Relaxed structures: I41/amd Sn(110) on Pnma ZrGe(010)

9 cells of Sn(110) on 3 of ZrGe(010), with [1-15] along [101]; the film is strained by +0.6% and −3.7% in the plane and +1.6% along its normal. The learned potential PET-MAD placed the film on the substrate, for up to three pairs of terminations. DFT then relaxed up to 6 Å on each side of the interface, with the rest of the substrate held and the rest of the film rigid, and the same atoms of each slab alone.

The interface (Ge36Sn54Zr36), relaxed in r2SCAN+rVV10:
126
Lattice="5.3993 7.0806 0 -10.7985 7.0806 0 0 0 35.84" pbc="T T F"
Ge -4.832 3.267 6.606
Ge 0.567 3.267 6.606
Ge -8.663 6.807 6.601
Ge -3.263 6.807 6.601
Ge 2.136 6.807 6.601
Ge -4.832 10.347 6.606
Zr -2.119 2.315 6.887
Zr -5.982 5.848 6.885
Zr -0.583 5.848 6.885
Zr -7.518 9.396 6.887
Zr -2.119 9.396 6.887
Zr -5.982 12.928 6.885
Zr 0.698 1.257 8.636
Zr -3.398 4.797 8.638
Zr 2.002 4.797 8.638
Zr -4.701 8.338 8.636
Zr 0.698 8.338 8.636
Zr -3.398 11.877 8.638
Ge -0.804 3.861 8.692
Ge -7.294 7.402 8.687
Ge -1.894 7.402 8.687
Ge 3.505 7.401 8.687
Ge -6.204 10.941 8.692
Ge -0.805 10.941 8.692
Zr -1.997 2.284 10.615
Ge -4.576 3.203 10.603
Ge 0.823 3.203 10.603
Zr -6.1 5.828 10.616
Zr -0.701 5.828 10.616
Ge -8.918 6.746 10.604
Ge -3.518 6.746 10.604
Ge 1.881 6.746 10.604
Zr -7.396 9.365 10.615
Zr -1.997 9.365 10.615
Ge -4.576 10.284 10.603
Zr -6.1 12.909 10.616
Ge -7.277 7.394 12.546
Zr 0.702 8.343 12.545
Zr -3.393 11.874 12.547
Zr 0.707 1.263 12.551
Ge -0.808 3.862 12.561
Zr -3.391 4.802 12.555
Zr 1.996 4.805 12.556
Ge -1.878 7.407 12.566
Ge 3.524 7.413 12.565
Zr -4.691 8.345 12.558
Ge -0.805 10.947 12.564
Ge -6.211 10.951 12.559
Zr -1.979 2.282 14.514
Ge -4.557 3.207 14.491
Ge 0.807 3.212 14.526
Zr -6.1 5.825 14.506
Zr -0.683 5.813 14.507
Ge -8.904 6.754 14.482
Ge -3.488 6.757 14.514
Ge 1.878 6.784 14.495
Zr -7.417 9.333 14.473
Zr -2.019 9.362 14.482
Ge -4.599 10.318 14.505
Zr -6.094 12.897 14.506
Zr 2.076 4.835 16.322
Zr 0.682 1.248 16.446
Zr -4.717 8.339 16.397
Zr -3.373 11.893 16.374
Zr -3.385 4.792 16.454
Ge -7.487 7.436 16.525
Ge 3.4 7.494 16.532
Zr 0.695 8.366 16.466
Ge -6.199 10.67 16.541
Ge -0.703 10.832 16.468
Ge -0.725 3.87 16.553
Ge -1.957 7.278 16.578
Sn -5.69 5.953 18.02
Sn -5.856 12.849 17.96
Sn -2.546 9.566 18.124
Sn -3.257 2.637 18.744
Sn 1.198 3.429 18.661
Sn 1.452 6.486 18.788
Sn -2.279 5.61 19.136
Sn -5.403 8.856 19.324
Sn -9.591 7.719 19.485
Sn -0.662 8.232 19.989
Sn -7.539 5.82 20.358
Sn -1.343 1.554 20.811
Sn 3.566 5.587 20.78
Sn -0.449 4.37 21.044
Sn -7.718 9.685 20.985
Sn -4.765 3.855 21.065
Sn -4.124 6.883 21.123
Sn -3.89 10.678 21.184
Sn -1.545 10.415 23.037
Sn -5.037 12.964 22.984
Sn 0.946 1.767 23.06
Sn -2.67 4.251 23.135
Sn 1.537 5.22 23.06
Sn -6.372 6.544 23.058
Sn -1.992 7.436 23.053
Sn 2.123 8.18 23.058
Sn -5.779 9.58 23.191
Sn -0.869 3.068 25.161
Sn -4.469 5.428 25.161
Sn -0.269 6.215 25.161
Sn 3.93 7.002 25.161
Sn -8.068 7.788 25.161
Sn -3.869 8.575 25.161
Sn 0.33 9.362 25.161
Sn -7.468 10.935 25.161
Sn -3.269 11.722 25.161
Sn -2.967 2.659 27.314
Sn 1.233 3.445 27.314
Sn -6.566 5.019 27.314
Sn -2.367 5.806 27.314
Sn 1.833 6.592 27.314
Sn -10.166 7.379 27.314
Sn -5.966 8.166 27.314
Sn -1.767 8.952 27.314
Sn -5.366 11.313 27.314
Sn -1.158 1.493 29.349
Sn -4.757 3.853 29.349
Sn -0.558 4.64 29.349
Sn 3.642 5.427 29.349
Sn -8.357 6.213 29.349
Sn -4.157 7 29.349
Sn 0.042 7.787 29.349
Sn -7.757 9.36 29.349
Sn -3.557 10.147 29.349

The strained slab of I41/amd Sn(110) alone (Sn54), relaxed in r2SCAN+rVV10:
54
Lattice="5.3993 7.0806 0 -10.7985 7.0806 0 0 0 24" pbc="T T F"
Sn -2.279 3.444 6.728
Sn 1.921 4.23 6.728
Sn -5.879 5.803 6.728
Sn -1.678 6.59 6.728
Sn 2.52 7.377 6.728
Sn -9.477 8.164 6.728
Sn -5.278 8.951 6.728
Sn -1.079 9.737 6.728
Sn -4.678 12.097 6.729
Sn -0.819 1.563 8.747
Sn -4.419 3.923 8.748
Sn -0.219 4.71 8.748
Sn 3.981 5.497 8.748
Sn -8.018 6.283 8.748
Sn -3.818 7.07 8.747
Sn 0.381 7.857 8.748
Sn -7.418 9.43 8.748
Sn -3.218 10.217 8.748
Sn 1.265 2.365 10.923
Sn -2.334 4.725 10.923
Sn 1.865 5.512 10.923
Sn -5.934 7.085 10.923
Sn -1.735 7.871 10.923
Sn 2.465 8.659 10.924
Sn -5.334 10.232 10.924
Sn -1.134 11.019 10.924
Sn -4.734 13.379 10.924
Sn -0.719 3.228 13.011
Sn -4.319 5.588 13.011
Sn -0.119 6.375 13.011
Sn 4.08 7.162 13.011
Sn -7.918 7.948 13.011
Sn -3.719 8.735 13.011
Sn 0.481 9.522 13.011
Sn -7.318 11.095 13.011
Sn -3.119 11.882 13.011
Sn -2.816 2.819 15.164
Sn 1.383 3.605 15.164
Sn -6.416 5.179 15.164
Sn -2.216 5.966 15.164
Sn 1.983 6.752 15.164
Sn -10.015 7.539 15.164
Sn -5.816 8.326 15.164
Sn -1.617 9.112 15.164
Sn -5.216 11.473 15.164
Sn -1.008 1.653 17.199
Sn -4.607 4.013 17.199
Sn -0.408 4.8 17.199
Sn 3.792 5.587 17.199
Sn -8.207 6.374 17.199
Sn -4.007 7.16 17.199
Sn 0.192 7.947 17.199
Sn -7.607 9.521 17.199
Sn -3.407 10.307 17.199

The interface (Ge36Sn54Zr36), relaxed in r2SCAN+rVV10:
126
Lattice="5.3993 7.0806 0 -10.7985 7.0806 0 0 0 38.4" pbc="T T F"
Ge -8.774 6.608 7.525
Ge -3.375 6.608 7.525
Ge 2.025 6.608 7.525
Zr -6.034 5.914 7.853
Zr -0.635 5.914 7.853
Zr -6.034 12.995 7.853
Ge -0.722 3.722 9.335
Ge -6.121 10.802 9.335
Ge -0.722 10.802 9.335
Ge -7.362 7.641 9.352
Ge -1.963 7.641 9.352
Ge 3.436 7.641 9.352
Zr 0.695 1.208 9.59
Zr -3.335 4.778 9.626
Zr 2.064 4.778 9.626
Zr -4.704 8.289 9.59
Zr 0.695 8.289 9.59
Zr -3.335 11.858 9.626
Zr -2.008 2.303 11.45
Zr -6.103 5.814 11.402
Zr -0.704 5.814 11.402
Zr -7.407 9.383 11.45
Zr -2.008 9.383 11.45
Zr -6.103 12.894 11.402
Ge -4.604 3.218 11.454
Ge 0.795 3.218 11.454
Ge -8.888 6.744 11.472
Ge -3.489 6.744 11.472
Ge 1.911 6.744 11.472
Ge -4.604 10.299 11.454
Zr 0.707 1.25 13.391
Ge -0.821 3.882 13.391
Zr -3.406 4.79 13.391
Zr 1.993 4.79 13.391
Ge -7.278 7.422 13.391
Ge -1.878 7.423 13.391
Ge 3.521 7.422 13.391
Zr -4.693 8.33 13.391
Zr 0.707 8.33 13.391
Ge -6.22 10.963 13.391
Ge -0.821 10.963 13.391
Zr -3.406 11.871 13.391
Ge -4.579 3.187 15.311
Zr -0.689 5.845 15.281
Ge -8.921 6.732 15.341
Ge 1.914 6.73 15.33
Zr -2.024 9.319 15.306
Zr -7.376 9.364 15.337
Zr -1.968 2.28 15.35
Ge 0.85 3.204 15.387
Zr -6.123 5.797 15.369
Ge -3.531 6.735 15.363
Ge -4.595 10.27 15.37
Zr -6.106 12.909 15.383
Zr -3.408 4.714 17.232
Zr 0.72 8.3 17.188
Zr 0.716 1.214 17.308
Ge -0.675 4.052 17.296
Ge -1.921 7.255 17.322
Ge -7.318 7.451 17.288
Zr -4.663 8.338 17.331
Ge -0.808 10.755 17.327
Zr -3.303 11.841 17.259
Zr 2.056 4.853 17.356
Ge 3.451 7.395 17.409
Ge -6.117 11.009 17.374
Sn -5.76 5.816 18.991
Zr -1.978 2.565 19.096
Ge 0.834 3.123 19.26
Zr -1.95 9.096 19.303
Ge -4.518 10.506 19.312
Zr -7.264 9.356 19.354
Ge 0.787 9.826 19.442
Sn -8.69 6.665 19.667
Sn 0.434 6.702 19.664
Sn -2.366 5.741 19.859
Sn 4.662 7.298 20.099
Sn 3.108 5.004 20.377
Sn -4.472 8.031 20.539
Sn -0.467 3.813 21.642
Sn -5.657 3.922 21.691
Sn -3.216 11.596 21.837
Sn -2.967 1.984 22.01
Sn -8.839 9.14 22.084
Sn -5.927 10.329 22.158
Sn -1.706 8.267 22.398
Sn 1.402 6.21 22.494
Sn -2.82 5.465 22.834
Sn -5.157 13.897 22.843
Sn -6.003 6.977 22.862
Sn -3.908 8.087 24.627
Sn -1.155 2.193 24.661
Sn 0.092 8.672 24.729
Sn -7.711 10.147 24.707
Sn -4.83 4.525 24.805
Sn -0.564 5.27 24.766
Sn 3.549 6.04 24.763
Sn -8.326 7.02 24.792
Sn -3.396 11.024 24.773
Sn 0.821 1.333 26.804
Sn -2.779 3.693 26.804
Sn 1.421 4.48 26.804
Sn -6.378 6.053 26.804
Sn -2.179 6.84 26.804
Sn 2.021 7.627 26.804
Sn -5.778 9.2 26.804
Sn -1.579 9.987 26.804
Sn -5.178 12.347 26.804
Sn -1.276 0.924 28.956
Sn -4.876 3.284 28.956
Sn -0.676 4.071 28.956
Sn 3.523 4.857 28.956
Sn -8.475 5.644 28.956
Sn -4.276 6.431 28.956
Sn -0.076 7.218 28.956
Sn -7.875 8.791 28.956
Sn -3.676 9.578 28.956
Sn -3.067 2.119 30.991
Sn 1.132 2.905 30.991
Sn -6.667 4.479 30.991
Sn -2.467 5.265 30.991
Sn 1.732 6.052 30.991
Sn -10.266 6.839 30.991
Sn -6.067 7.626 30.991
Sn -1.867 8.412 30.991
Sn -5.467 10.773 30.991
